Relaxed structures: amorphous SiO2/HfO2 with an oxide layer of 75% Be and 25% Mo

Each slab has the added oxide between SiO2 below and HfO2 above. Learned potentials melted, quenched and relaxed it. DFT then relaxed only its middle, for up to 12 steps.

A slab (Be6Hf24Mo2O108Si24), relaxed in r2SCAN:
164
Lattice="10.5 0 0 0 10.5 0 0 0 28" pbc="T T F"
O 7.79 6.24 5.062
O 4.939 6.402 5.114
O 10.41 6.859 5.052
O 6.233 4.165 5.287
O 9.533 4.225 5.393
O 2.525 7.428 5.437
O 0.733 9.463 5.424
O 2.498 0.951 5.602
Si 6.339 5.727 5.617
Si 9.263 5.832 5.645
O 10.414 1.648 5.709
O 7.831 2.153 5.684
O 5.089 1.95 5.846
Si 0.988 7.881 5.773
Si 1.001 0.464 6.05
Si 9.294 2.764 6.118
Si 6.422 2.822 6.155
Si 3.802 6.824 6.229
Si 3.625 1.691 6.514
O 2.949 3.075 7.001
O 6.349 5.993 7.224
O 4.55 7.909 7.194
O 3.467 5.588 7.262
O 9.305 6.053 7.269
O 0.857 7.606 7.375
O 1.061 4.887 7.612
O 0.977 0.293 7.656
O 3.947 0.714 7.747
O 9.174 3.035 7.742
O 6.599 3.22 7.742
O 7.126 8.416 7.699
Si 2.572 4.368 7.875
Si 5.906 7.375 7.929
Si 0.24 6.236 8.005
O 9.079 9.995 8.387
O 6.504 0.295 8.492
Si 7.905 3.385 8.719
Si 7.565 9.588 8.718
Si 0.036 0.085 8.995
Si 4.964 0.55 8.99
O 2.891 4.107 9.434
O 5.633 7.011 9.449
O 8.066 4.83 9.451
O 0.391 6.501 9.599
O 0.39 1.522 9.686
O 7.609 2.332 9.916
O 4.406 9.825 9.861
O 4.988 1.839 9.987
O 2.665 7.954 10.128
O 7.21 8.964 10.206
O 0.271 9.647 10.338
Si 1.466 7.028 10.71
Si 6.337 7.684 10.732
Si 6.213 2.516 10.791
O 6.039 4.14 10.937
Si 2.344 4.276 10.944
Si 3.756 8.839 10.946
O 0.847 3.649 11.037
Si 7.456 4.985 10.967
Si 0.454 2.088 11.204
O 2.253 5.799 11.379
O 7.227 6.526 11.418
O 5.037 8.062 11.635
O 9.562 1.667 11.836
O 0.695 7.724 11.937
Si 10.411 9.131 11.874
O 8.443 4.27 12.01
O 3.301 3.591 12.071
O 8.87 8.927 12.127
O 6.566 1.881 12.232
O 3.006 9.515 12.184
O 1.612 1.624 12.322
Be 7.858 9.603 12.91
Hf 8.28 2.587 12.989
Si 2.779 2.512 13.139
O 0.397 9.987 13.248
O 3.764 1.308 13.521
O 6.547 9.156 13.624
Hf 2.433 10.345 13.836
O 8.258 0.379 13.894
O 9.98 2.642 14.239
Be 9.803 0.114 14.266
O 7.316 3.93 14.372
Be 6.929 10.391 14.511
O 2.195 3.027 14.588
O 3.393 8.902 14.92
Hf 5.254 8.409 15.007
O 5.636 6.417 15.089
O 0.41 5.165 15.176
Mo 7.02 5.265 15.483
Mo 0.255 3.545 15.564
O 10.222 0.148 15.702
O 8.351 6.287 15.655
O 6.098 10.226 15.752
O 2.65 0.681 15.857
Be 2.831 2.309 16.012
O 9.331 3.488 16.725
O 4.111 2.772 16.858
O 1.475 2.937 16.923
O 6.814 4.392 17.038
O 4.887 8.466 17.111
O 1.252 8.651 17.203
Hf 2.959 9.819 17.265
O 8.257 9.208 17.474
Hf 10.216 10.098 17.532
Hf 6.387 10.125 17.721
O 6.862 1.5 18.098
O 4.493 0.406 18.255
O 1.591 0.466 18.325
O 4.628 5.372 18.328
O 2.182 5.836 18.329
O 9.678 1.344 18.411
Be 3.211 4.765 18.392
Be 6.172 5.015 18.395
O 9.842 6.476 18.411
Hf 4.865 2.372 18.543
Hf 8.371 2.911 18.45
O 6.756 6.433 18.685
Hf 1.076 2.338 18.812
Hf 1.117 7.338 18.775
Hf 4.828 7.343 18.849
Hf 8.362 7.616 18.822
O 2.995 3.382 19.217
O 3.088 8.504 19.171
O 10.056 3.638 19.329
O 6.494 3.702 19.294
O 6.37 8.838 19.31
O 10.046 8.885 19.337
O 1.261 2.327 20.93
O 4.759 2.326 20.93
O 8.26 2.326 20.932
O 1.258 7.576 20.932
O 4.76 7.576 20.934
O 8.26 7.577 20.934
O 8.261 4.85 21.13
O 1.264 4.852 21.124
O 4.76 4.851 21.127
O 1.261 10.102 21.127
O 4.763 10.101 21.126
O 8.26 10.1 21.131
Hf 3.011 3.737 21.415
Hf 6.509 3.738 21.415
Hf 10.012 3.738 21.415
Hf 3.011 8.989 21.416
Hf 6.51 8.987 21.42
Hf 10.011 8.987 21.418
Hf 1.262 1.074 22.514
Hf 4.761 1.072 22.514
Hf 8.261 1.073 22.515
Hf 1.262 6.322 22.514
Hf 4.76 6.322 22.516
Hf 8.262 6.322 22.516
O 3.01 2.365 22.887
O 6.507 2.364 22.886
O 10.011 2.364 22.885
O 3.011 5.175 22.943
O 6.509 5.176 22.94
O 10.014 5.172 22.94
O 3.007 7.616 22.886
O 6.51 7.615 22.891
O 10.011 7.612 22.889
O 3.012 10.425 22.94
O 6.51 10.425 22.945
O 10.011 10.425 22.941

A slab (Be6Hf24Mo2O108Si24), relaxed in r2SCAN:
164
Lattice="10.5 0 0 0 10.5 0 0 0 28" pbc="T T F"
O 7.074 5.351 5.11
O 8.519 3.264 5.181
O 4.987 6.878 5.27
O 9.658 9.838 5.302
O 0.181 1.954 5.45
O 5.812 2.971 5.548
O 0.359 4.674 5.462
O 2.232 6.563 5.54
O 10.15 7.222 5.473
O 3.707 4.437 5.585
O 7.643 7.976 5.551
Si 7.146 3.866 5.779
Si 6.57 6.749 5.761
Si 9.993 3.36 5.873
Si 3.713 6.039 5.933
Si 0.732 6.16 6.041
Si 9.18 8.419 5.977
Si 0.029 0.477 6.101
O 3.584 1.677 6.193
Si 4.358 3.107 6.282
O 1.559 10.446 6.31
Si 2.772 0.63 7.152
O 6.54 6.491 7.349
O 7.267 3.893 7.403
O 9.779 0.637 7.546
O 9.819 3.483 7.484
O 3.912 6.239 7.537
O 9.44 8.628 7.596
O 0.684 6.24 7.672
O 3.672 9.899 7.753
O 4.418 3.445 7.852
O 2.139 1.494 8.38
Si 8.556 4.02 8.358
Si 5.299 6.483 8.361
Si 9.726 9.904 8.622
O 8.817 5.601 8.681
O 5.337 7.985 8.894
Si 10.342 5.977 9.016
Si 4.515 9.366 9.026
Si 4.428 3.966 9.344
O 8.289 10.067 9.335
O 5.536 10.496 9.412
O 5.229 5.368 9.509
Be 6.991 0.205 9.584
O 2.826 3.836 9.657
Si 2.189 2.322 9.849
O 8.704 3.267 9.789
O 0.216 9.951 9.935
O 0.356 4.799 10.007
O 10.3 7.233 10.017
O 3.417 8.93 10.14
O 0.653 2.306 10.36
O 5.233 3.026 10.377
Si 10.09 3.502 10.66
O 7.064 1.292 10.775
O 3.096 1.899 11.194
Si 0.308 7.25 11.539
O 1.893 7.381 11.547
Si 3.316 8.114 11.503
Si 10.255 10.036 11.518
Si 4.456 2.675 11.758
O 4.383 6.925 11.835
O 8.92 0.25 12.075
O 9.784 3.685 12.211
O 10.067 8.545 12.157
O 1.034 0.067 12.356
Mo 7.133 0.799 12.415
O 4.318 4.202 12.49
O 3.393 9.272 12.637
O 5.318 1.664 12.696
O 10.446 6.201 12.724
Si 4.306 5.775 13.007
Be 9.889 4.793 13.197
O 6.609 9.686 13.254
Si 2.142 9.985 13.354
O 7.701 2.056 13.504
O 5.742 6.126 13.876
O 2.727 0.86 14.05
O 3.107 6.117 14.005
O 8.395 7.757 14.503
Hf 6.461 8.152 14.53
O 1.65 8.862 14.481
Be 6.174 4.839 14.659
O 9.688 5.179 14.724
Hf 10.242 7.031 14.717
O 2.528 3.731 14.805
O 7.558 4.263 14.942
O 4.478 8.776 15.18
Mo 2.239 2.097 15.33
Be 2.698 5.432 15.311
Hf 6.992 2.379 15.369
O 5.232 3.807 15.384
Be 2.914 8.593 15.392
O 0.591 1.862 15.468
O 8.456 1.203 15.958
O 1.305 5.72 16.026
O 6.75 9.03 16.409
O 3.287 1.057 16.588
O 5.917 1.071 16.596
Hf 8.527 5.031 16.609
O 3.607 5.896 16.675
O 6.572 6.107 16.712
O 9.558 6.842 16.659
O 2.726 8.879 16.936
Hf 4.736 9.86 16.9
Hf 8.478 10.136 17.113
Hf 5.094 4.667 17.205
O 2.079 3.345 17.331
Si 1.087 4.694 17.315
O 10.313 9.393 17.297
O 7.129 3.45 17.357
O 10.091 4.125 17.366
Be 1.354 9.532 17.905
Hf 3.096 7.182 18.288
O 4.867 8.357 18.27
Hf 2.959 1.839 18.436
Hf 6.367 1.895 18.429
O 4.67 3.119 18.426
Hf 6.644 7.279 18.402
Hf 9.944 7.588 18.478
O 1.441 5.619 18.644
O 8.186 8.554 18.611
O 1.616 0.39 18.741
O 7.998 0.678 18.716
O 8.294 5.932 18.743
O 4.713 0.543 18.799
O 1.365 8.184 18.805
O 4.893 5.899 18.878
O 3.046 1.718 20.476
O 6.551 1.715 20.476
O 10.049 1.718 20.479
O 3.046 6.969 20.477
O 6.551 6.965 20.473
O 10.052 6.966 20.473
O 3.05 4.439 20.672
O 6.549 4.438 20.666
O 10.05 4.438 20.674
O 3.048 9.691 20.675
O 6.55 9.687 20.669
O 10.048 9.689 20.669
Hf 1.297 0.305 20.961
Hf 4.8 0.303 20.958
Hf 8.3 0.305 20.96
Hf 1.3 5.554 20.961
Hf 4.799 5.553 20.957
Hf 8.3 5.553 20.956
Hf 3.049 2.967 22.061
Hf 6.549 2.967 22.059
Hf 10.049 2.967 22.065
Hf 3.048 8.217 22.063
Hf 6.55 8.215 22.059
Hf 10.048 8.216 22.059
O 1.299 1.672 22.436
O 4.799 1.67 22.43
O 8.3 1.672 22.435
O 1.297 6.922 22.436
O 4.801 6.92 22.431
O 8.3 6.921 22.429
O 1.3 4.115 22.489
O 4.8 4.112 22.484
O 8.296 4.115 22.486
O 1.296 9.365 22.487
O 4.8 9.362 22.485
O 8.298 9.363 22.486

A slab (Be6Hf24Mo2O108Si24), relaxed in r2SCAN:
164
Lattice="10.5 0 0 0 10.5 0 0 0 28" pbc="T T F"
O 1.726 0.815 5.048
O 8.563 4.352 5.102
O 4.494 1.259 5.247
O 8.873 7.211 5.182
O 9.904 9.843 5.17
O 7.326 1.817 5.372
O 9.898 2.016 5.407
O 2.766 3.223 5.43
Si 0.227 0.651 5.711
Si 2.967 1.622 5.741
O 5.592 3.574 5.654
O 6.58 5.995 5.711
Si 8.563 2.838 5.788
Si 8.208 5.837 5.758
Si 5.797 2.002 5.915
O 1.761 5.754 5.934
Si 9.53 8.482 5.997
Si 2.728 4.519 6.383
Si 5.654 4.928 6.519
O 4.114 5.325 6.645
O 0.451 7.987 6.551
Si 1.43 6.865 7.085
O 8.553 8.902 7.21
O 0.432 0.506 7.326
O 2.876 1.287 7.335
O 8.64 5.703 7.329
O 8.455 3.114 7.402
O 5.712 1.647 7.486
O 4.417 9.656 7.637
O 2.737 7.598 7.716
O 2.188 3.916 7.798
O 6.353 4.644 7.965
Si 7.969 4.474 8.176
Si 5.339 0.297 8.331
Si 1.719 0.686 8.31
O 0.811 6.047 8.337
Si 3.392 8.767 8.538
O 6.681 10.021 8.628
Si 8.082 9.222 8.708
O 2.173 9.765 8.928
Si 1.786 4.937 9.017
O 9.031 10.309 9.503
O 3.16 5.507 9.616
O 1.562 1.558 9.659
O 8.335 4.597 9.71
O 7.971 7.953 9.717
O 4.66 0.649 9.774
O 4.14 8.047 9.773
O 0.866 4.293 10.14
O 9.601 2.311 10.364
Si 3.409 6.801 10.601
Si 9.271 0.77 10.761
O 1.961 7.37 10.948
Si 0.052 3.394 11.143
Si 1.482 1.145 11.244
Si 8.114 4.691 11.298
Si 8.289 7.652 11.302
Si 4.457 0.414 11.351
O 0.146 0.223 11.491
O 9.82 7.619 11.638
O 7.94 0.969 11.721
O 7.059 3.544 11.742
O 7.598 6.176 11.678
O 2.889 0.544 11.751
O 4.362 6.286 11.755
Be 0.789 7.411 11.836
O 1.125 2.541 12.025
O 9.541 4.335 12.008
O 5.005 9.548 12.028
O 5.333 1.584 12.079
O 7.511 8.765 12.237
Si 6.876 2.048 12.289
Be 5.338 6.117 12.818
Si 6.118 8.954 13.038
O 1.308 7.051 13.335
O 5.81 7.463 13.596
O 6.878 2.056 13.943
O 5.732 5.007 13.854
O 6.069 9.962 14.398
Be 5.789 1.011 14.52
O 2.655 5.17 15.026
O 10.263 5.727 15.024
Mo 1.4 6.452 14.958
Hf 6.131 3.591 15.207
Be 8.8 5.845 15.337
Hf 6.218 6.487 15.409
O 4.87 1.831 15.479
O 7.707 4.794 15.516
O 8.179 7.263 15.605
O 2.053 7.948 15.787
O 5.028 8.014 15.989
Be 5.844 9.41 15.98
O 5.033 4.982 16.239
O 8.868 1.129 16.297
O 4.768 10.174 16.938
Hf 3.123 4.799 17.038
O 1.301 5.89 17.049
O 7.113 9.49 17.037
O 1.95 2.863 17.062
Hf 3.66 1.388 17.247
O 7.004 2.834 17.207
Hf 3.462 8.499 17.192
O 2.253 10.251 17.303
O 6.697 6.57 17.527
Hf 8.31 7.898 17.564
Mo 8.562 1.916 17.734
O 4.237 3.222 17.681
O 3.673 6.568 17.878
O 9.542 3.545 18.018
O 10.184 8.594 18.129
Be 8.658 4.822 18.436
O 9.352 6.173 18.363
O 10.171 1.192 18.618
Hf 0.972 2.914 18.75
Hf 0.776 6.638 18.747
Hf 6.055 10.005 18.744
Hf 0.947 10.049 18.788
O 4.985 1.258 18.885
Hf 5.786 3.245 18.949
Hf 5.434 6.627 19.014
O 4.697 8.558 18.971
O 7.577 1.137 19.153
O 1.792 4.756 19.234
O 2.008 8.286 19.205
O 2.161 1.331 19.312
O 7.449 4.551 19.315
O 7.364 8.351 19.354
O 4.776 4.829 19.474
O 0.955 3.023 20.947
O 0.953 6.525 20.949
O 0.952 10.023 20.948
O 6.205 3.023 20.953
O 6.202 6.526 20.954
O 6.201 10.024 20.954
O 3.483 3.024 21.147
O 3.481 6.524 21.148
O 3.48 10.025 21.148
O 8.732 3.025 21.151
O 8.73 6.527 21.151
O 8.729 10.025 21.151
Hf 2.369 1.275 21.431
Hf 7.618 1.276 21.439
Hf 2.37 4.773 21.432
Hf 7.62 4.775 21.438
Hf 2.368 8.274 21.432
Hf 7.616 8.276 21.441
Hf 4.955 3.023 22.538
Hf 10.207 3.024 22.535
Hf 4.953 6.523 22.538
Hf 10.206 6.525 22.535
Hf 4.952 10.024 22.538
Hf 10.206 10.024 22.535
O 1 1.275 22.903
O 6.249 1.274 22.911
O 1.001 4.772 22.903
O 6.25 4.774 22.908
O 1.001 8.275 22.906
O 6.248 8.274 22.913
O 3.808 1.275 22.961
O 9.06 1.275 22.964
O 3.809 4.774 22.962
O 9.062 4.777 22.963
O 3.808 8.274 22.96
O 9.061 8.276 22.964

A slab (Be6Hf24Mo2O108Si24), relaxed in r2SCAN:
164
Lattice="10.5 0 0 0 10.5 0 0 0 28" pbc="T T F"
O 9.453 1.031 5.132
O 2.692 1.472 5.144
O 0.976 9.902 5.124
O 9.105 8.671 5.331
O 3.424 9.337 5.317
O 3.265 4.152 5.367
O 4.354 6.725 5.39
O 8.498 3.562 5.513
Si 9.963 10.041 5.643
Si 2.359 10.477 5.739
O 0.69 3.065 5.762
O 5.934 4.643 5.802
Si 9.647 2.476 5.927
Si 2.338 2.895 5.894
O 8.193 6.123 5.857
Si 4.397 5.188 6.005
Si 4.208 8.184 6.137
Si 7.524 4.675 6.242
O 5.645 8.907 6.416
Si 8.807 7.499 6.464
O 10.143 7.243 7.327
O 9.979 10.101 7.266
O 2.252 0.192 7.371
O 9.347 2.107 7.49
O 2.799 2.696 7.451
O 3.351 7.867 7.49
O 7.481 0.161 7.617
O 3.961 5.355 7.573
O 7.769 8.031 7.571
Si 6.704 9.219 7.601
O 7.533 4.379 7.828
Si 9.003 0.622 8.047
Si 2.952 1.328 8.316
Si 3.072 6.487 8.326
O 1.5 6.109 8.459
O 4.458 0.77 8.579
Si 10.461 6.499 8.726
O 5.974 9.182 9.028
O 9.653 5.124 9.075
Si 8.079 4.734 9.271
O 9.314 0.495 9.579
O 2.334 1.71 9.778
O 7.294 6.039 9.821
O 3.587 6.732 9.844
Si 5.038 10.253 9.774
O 10.078 7.543 9.896
O 7.676 3.464 10.186
O 3.903 9.319 10.472
O 5.909 0.447 11.007
Si 4.098 7.762 10.986
Si 9.715 0.318 11.103
Si 1.712 1.802 11.261
Si 6.929 6.461 11.339
O 5.661 7.456 11.282
O 0.8 0.474 11.417
Si 9.699 7.824 11.452
O 0.663 3.038 11.564
O 9.298 9.387 11.614
O 8.955 1.604 11.784
O 4.977 3.143 12.02
Hf 6.964 3.256 11.975
O 8.315 7.088 11.967
O 6.578 5.157 12.213
O 0.456 7.424 12.313
O 3.296 7.598 12.383
O 2.754 1.978 12.482
Si 9.879 2.761 12.515
Si 6.117 0.039 12.605
O 8.898 4.036 12.628
Be 1.811 7.53 12.921
O 6.951 9.225 12.937
Si 3.762 3.134 13.054
O 4.537 10.366 13.127
O 2.99 4.592 13.31
O 6.801 1.375 13.356
Be 1.553 5.277 13.761
O 10.101 2.039 13.96
Be 9.13 4.948 14.041
O 1.794 9.665 14.114
O 1.959 6.687 14.215
O 0.251 4.742 14.311
O 5.752 6.907 14.292
O 4.317 2.774 14.54
Hf 3.897 6.255 14.476
Mo 3.47 9.83 14.521
Hf 7.327 7.986 14.554
Be 7.174 0.878 14.825
O 8.289 6.15 14.791
O 9.459 8.937 14.783
O 8.418 3.761 15.017
O 3.917 8.278 15.195
O 6.407 10.107 15.199
Si 9.357 2.488 15.332
Be 0.448 4.454 15.797
Be 7.737 4.96 15.776
O 8.274 1.385 15.91
O 3.746 0.303 15.98
Mo 0.084 9.441 16.032
O 0.68 0.616 16.105
O 3.52 5.279 16.171
O 0.025 3.042 16.329
O 6.195 4.527 16.26
Hf 4.628 3.083 16.442
O 1.398 8.375 16.616
O 7.065 8.28 16.683
O 0.804 5.337 16.99
Hf 5.644 9.957 16.996
O 2.739 2.836 17.148
O 5.829 1.54 17.153
O 8.375 5.013 17.374
O 9.509 9.47 17.446
Hf 1.085 1.77 17.824
O 4.274 8.846 17.899
Hf 2.643 4.885 18.034
Hf 7.77 1.58 18.23
Hf 6.431 5.025 18.186
O 9.657 1.755 18.297
O 4.56 4.295 18.281
Hf 8.124 8.257 18.404
Hf 2.457 8.632 18.387
Hf 9.988 5.18 18.469
O 7.019 10.192 18.668
O 9.642 7.038 18.755
O 1.597 10.436 18.764
O 7.008 3.269 18.926
O 1.121 3.625 18.904
O 1.984 6.719 18.855
O 6.699 6.873 18.919
O 2.849 1.595 20.519
O 8.1 1.594 20.521
O 2.849 5.089 20.517
O 8.098 5.091 20.522
O 2.847 8.594 20.515
O 8.097 8.592 20.52
O 0.321 1.597 20.715
O 5.571 1.59 20.709
O 0.319 5.093 20.713
O 5.57 5.087 20.714
O 0.319 8.594 20.715
O 5.569 8.588 20.711
Hf 1.438 3.345 21.003
Hf 6.689 3.339 21.002
Hf 1.433 6.843 20.999
Hf 6.684 6.838 21.002
Hf 1.435 10.345 21.001
Hf 6.686 10.34 21.002
Hf 4.103 1.588 22.102
Hf 9.352 1.594 22.106
Hf 4.1 5.086 22.103
Hf 9.351 5.091 22.106
Hf 4.098 8.588 22.1
Hf 9.348 8.592 22.105
O 0 3.345 22.532
O 2.808 3.343 22.478
O 5.25 3.335 22.528
O 8.057 3.342 22.479
O 2.804 6.844 22.47
O 5.245 6.837 22.526
O 8.053 6.845 22.477
O 10.496 6.841 22.528
O 2.805 10.34 22.474
O 5.247 10.339 22.524
O 8.055 10.342 22.477
O 10.496 10.344 22.526

A slab (Be6Hf24Mo2O108Si24), relaxed in r2SCAN:
164
Lattice="10.5 0 0 0 10.5 0 0 0 29" pbc="T T F"
O 9.097 1.572 5.477
O 8.231 4.339 5.566
O 7.171 6.848 5.567
O 8.261 9.441 5.623
O 0.413 10.182 5.866
Si 9.341 0.075 6.128
O 5.529 4.785 6.237
Si 7.1 5.345 6.247
O 3.192 10.084 6.218
Si 8.939 3.014 6.269
Si 7.196 8.347 6.255
O 5.653 8.899 6.273
O 5.599 0.946 6.451
O 2.897 3.779 6.69
O 10.487 3.394 6.78
Si 4.717 10.113 6.838
Si 1.708 10.411 6.85
O 1.726 1.472 7.289
O 7.702 2.66 7.293
Si 4.393 4.19 7.296
Si 1.526 3.075 7.354
Si 6.295 1.896 7.59
O 9.164 0.213 7.746
O 7.541 5.536 7.807
O 7.702 8.119 7.784
O 5.116 2.912 7.992
O 1.435 9.415 8.106
O 4.487 10.1 8.447
O 4.138 5.215 8.529
O 6.744 0.899 8.781
Si 7.386 6.855 8.751
O 1.603 3.578 8.887
Si 8.28 0.438 9.066
O 5.848 6.997 9.25
Si 1.484 9.182 9.696
Si 4.836 5.863 9.839
O 8.345 6.75 10.034
O 8.042 9.596 9.98
Si 4.253 10.072 10.018
O 0.815 7.754 10.094
O 8.787 1.489 10.176
O 2.986 9.102 10.261
O 3.845 1.077 10.399
O 0.72 10.423 10.36
Si 1.536 3.67 10.474
O 5.652 4.765 10.695
O 0.905 5.136 10.675
O 3.773 6.593 10.823
O 5.497 9.488 10.864
O 0.474 2.587 10.969
Si 0.717 6.612 11.214
O 2.927 3.323 11.278
Si 7.049 9.618 11.251
O 7.516 3.122 11.409
Si 0.624 1.063 11.505
Si 8.263 6.91 11.65
Si 3.395 1.8 11.782
Si 8.41 1.762 11.851
Si 6.635 4.347 11.921
O 7.119 0.563 12.107
O 9.844 6.801 12.081
O 7.531 8.304 12.092
O 9.774 0.84 12.311
O 2.03 1.066 12.345
O 7.5 5.672 12.309
Si 3.399 6.99 12.357
O 1.755 6.711 12.471
O 4.582 1.605 12.821
O 3.614 8.446 12.956
Be 5.945 1.142 13.223
O 5.81 3.991 13.284
O 4.153 5.954 13.324
O 8.411 2.368 13.515
O 10.305 4.387 14.133
Si 4.643 4.688 14.158
O 3.282 3.687 14.266
O 8.947 7.38 14.341
O 8.643 10.312 14.331
Be 3.103 8.462 14.374
Be 9.43 3.142 14.462
Hf 0.24 6.236 14.466
O 6.405 0.921 14.711
Be 8.082 1.385 14.714
O 2.072 7.421 15.045
Mo 8.603 8.87 15.264
O 3.887 9.015 15.646
O 5.01 4.993 15.673
O 1.23 2.205 15.786
O 9.066 2.168 15.835
Mo 2.84 2.775 15.796
O 3.901 1.382 16.023
O 7.006 9.04 16.083
Hf 5.363 10.367 16.065
O 10.093 9.006 16.178
O 10.24 5.962 16.274
Be 3.04 7.736 16.253
O 2.944 3.845 17.202
O 3.543 6.954 17.435
Hf 10.037 1.909 17.607
Hf 4.871 5.412 17.653
O 6.306 6.743 17.663
O 1.022 0.379 17.846
O 5.812 0.642 17.85
O 0.412 3.724 18.041
O 1.106 7.414 18.032
O 5.68 3.519 18.089
Hf 10.249 5.778 18.207
Hf 10.427 9.1 18.23
O 8.909 10.47 18.212
Be 5.084 2.097 18.65
O 9.105 7.614 18.608
O 8.489 2.299 18.857
O 8.485 5.214 18.947
O 3.53 1.984 19.062
O 3.36 9.1 19.248
Hf 7.269 0.348 19.284
Hf 2.126 3.695 19.327
O 3.508 5.301 19.309
Hf 7.289 7.102 19.286
Hf 2.615 7.217 19.307
Hf 2.36 0.314 19.433
Hf 7.205 3.753 19.414
O 1.022 5.516 19.84
O 6.61 9.009 19.766
O 1.042 2.007 19.91
O 6.118 1.956 19.944
O 6.138 5.499 19.93
O 0.865 9.214 19.953
O 2.171 0.263 21.513
O 7.423 0.271 21.52
O 2.173 3.767 21.515
O 7.423 3.761 21.52
O 2.172 7.265 21.518
O 7.422 7.265 21.519
O 4.895 0.267 21.709
O 10.144 0.265 21.709
O 4.895 3.764 21.713
O 10.145 3.767 21.711
O 4.896 7.265 21.714
O 10.144 7.266 21.712
Hf 0.759 2.016 21.995
Hf 6.012 2.016 22.005
Hf 0.76 5.517 22.001
Hf 6.009 5.514 22.003
Hf 0.76 9.016 21.999
Hf 6.01 9.017 22
Hf 3.423 0.264 23.099
Hf 8.675 0.265 23.104
Hf 3.423 3.763 23.101
Hf 8.675 3.764 23.104
Hf 3.424 7.264 23.102
Hf 8.674 7.265 23.103
O 2.129 2.016 23.468
O 4.571 2.013 23.527
O 7.38 2.018 23.483
O 9.823 2.014 23.524
O 2.129 5.516 23.476
O 4.571 5.514 23.527
O 7.38 5.517 23.476
O 9.822 5.515 23.527
O 2.129 9.019 23.474
O 4.57 9.015 23.524
O 7.38 9.019 23.474
O 9.822 9.016 23.527

A slab (Be6Hf24Mo2O108Si24), relaxed in r2SCAN:
164
Lattice="10.5 0 0 0 10.5 0 0 0 29" pbc="T T F"
O 8.393 4.509 5.442
O 8.244 7.063 5.432
O 7.973 9.884 5.517
O 0.347 5.81 5.653
O 7.394 2.097 5.784
O 5.726 4.216 5.917
O 3.001 4.612 5.946
Si 9.213 5.822 5.968
O 9.852 1.128 6.12
Si 7.237 3.66 6.221
Si 8.248 0.815 6.293
Si 8.273 8.459 6.274
O 0.649 3.451 6.364
Si 1.443 4.853 6.457
O 4.195 2.248 6.553
Si 4.308 3.884 6.64
O 9.821 8.393 6.71
Si 0.405 1.994 7
O 1.873 1.411 7.251
O 1.326 9.439 7.52
Si 3.43 1.327 7.641
O 9.158 5.789 7.595
O 7.431 8.527 7.689
O 3.8 10.243 7.745
O 7.784 0.582 7.847
O 7.485 3.846 7.834
O 1.698 5.361 7.987
Si 0.031 8.687 8.113
O 4.382 4.26 8.244
O 3.086 7.684 8.308
O 10.147 2.132 8.396
Si 2.68 9.255 8.368
Si 8.338 4.94 8.691
Si 7.905 9.722 8.727
Si 1.965 6.646 8.926
O 0.535 7.417 8.983
O 3.798 1.893 9.113
O 9.495 9.501 9.057
Si 4.196 3.381 9.616
O 7.593 6.005 9.665
O 9.099 3.977 9.777
O 6.78 9.714 9.825
Si 9.688 2.475 9.921
O 2.438 9.75 9.887
O 2.478 6.399 10.399
O 5.517 3.373 10.549
O 2.973 3.906 10.529
O 8.759 1.257 10.572
O 0.286 2.636 11.133
Si 6.262 9.199 11.248
Si 7.622 6.356 11.274
O 4.659 9.234 11.291
Si 3.105 9.597 11.333
Si 2.678 5.216 11.454
O 6.735 7.706 11.537
O 9.075 6.622 11.858
Si 7.96 1.104 12.006
Si 6.219 3.654 11.994
O 6.845 5.138 12.03
O 2.986 0.534 12.122
O 2.209 8.53 12.117
O 7.392 2.579 12.201
O 1.2 4.976 12.156
O 6.902 10.38 12.188
Si 0.725 3.471 12.444
O 3.808 5.53 12.498
O 2.047 2.738 13.078
Be 9.776 6.993 13.114
O 5.273 3.436 13.294
O 8.846 0.85 13.378
Be 4.473 4.731 13.555
O 0.048 8.307 13.605
Si 1.661 8.426 13.633
O 10.168 3.387 13.706
Mo 2.451 1.074 13.807
Be 9.863 1.864 14.039
O 2.288 9.809 14.31
O 2.421 7.3 14.427
O 0.639 1.116 14.478
O 9.597 6.259 14.493
Be 8.358 10.48 14.658
O 3.784 1.544 14.776
O 4.51 4.921 15.063
O 7.88 9.08 15.121
O 5.43 7.727 15.213
Hf 10.303 4.718 15.59
Hf 5.206 3.057 15.697
O 6.697 1.684 15.76
Hf 3.551 6.511 15.834
Hf 9.495 7.837 15.799
Be 0.154 0.349 15.882
O 9.059 0.767 15.876
O 8.575 4.13 16.015
O 1.878 5.345 16.02
O 0.322 9.235 16.183
Mo 6.292 8.593 16.488
O 5.021 9.83 16.781
O 1.191 0.865 16.881
Si 7.782 1.198 16.881
O 3.919 2.638 17.135
O 10.295 6.388 17.098
O 6.102 3.964 17.209
Be 7.663 3.991 17.271
O 8.169 7.798 17.329
O 0.559 3.614 17.372
O 2.955 7.948 17.381
O 3.812 5.645 17.698
O 5.794 7.49 17.734
Hf 1.751 9.518 17.684
O 7.145 10.469 17.729
O 8.271 2.354 17.892
Hf 2.097 2.131 18.09
Hf 1.696 5.4 18.098
O 3.119 0.345 18.526
O 8.252 4.81 18.485
Hf 5.167 0.233 18.742
Hf 4.714 3.938 18.856
Hf 8.92 6.581 18.932
Hf 9.684 3.358 18.979
O 2.666 3.846 18.98
Hf 4.194 7.209 19.159
O 0.642 9.267 19.194
O 5.512 2.098 19.392
O 0.695 2.032 19.532
O 0.053 5.243 19.477
O 5.403 5.669 19.583
O 2.296 6.535 19.699
O 5.277 9.039 19.673
O 7.681 6.541 20.511
O 9.944 7.436 20.678
O 9.407 3.306 20.934
O 4.324 3.826 21.081
O 4.342 0.446 21.241
O 6.955 0.444 21.19
O 9.662 0.549 21.219
O 6.852 3.891 21.2
O 4.392 7.296 21.206
Hf 0.249 9.356 21.155
O 1.57 3.919 21.424
Hf 0.901 5.915 21.407
Hf 5.832 2.173 21.577
Hf 5.938 5.706 21.607
O 1.642 0.26 21.749
Hf 0.5 2.117 21.684
Hf 5.739 9.385 21.92
O 1.664 7.863 21.954
Hf 8.513 7.127 22.279
O 6.537 7.654 22.409
Hf 8.424 3.819 22.602
O 9.817 5.552 22.614
Hf 3.118 3.922 22.727
O 9.252 9.027 22.717
Hf 8.292 0.506 22.755
Hf 3.217 0.642 22.888
Hf 3.358 7.268 22.864
O 4.465 2.243 23.117
O 7.186 2.258 23.085
O 4.543 5.534 23.126
O 7.387 5.493 23.104
O 9.661 2.176 23.237
O 2.088 5.677 23.168
O 1.987 2.252 23.289
O 3.919 9.223 23.312
O 6.676 10.063 23.495
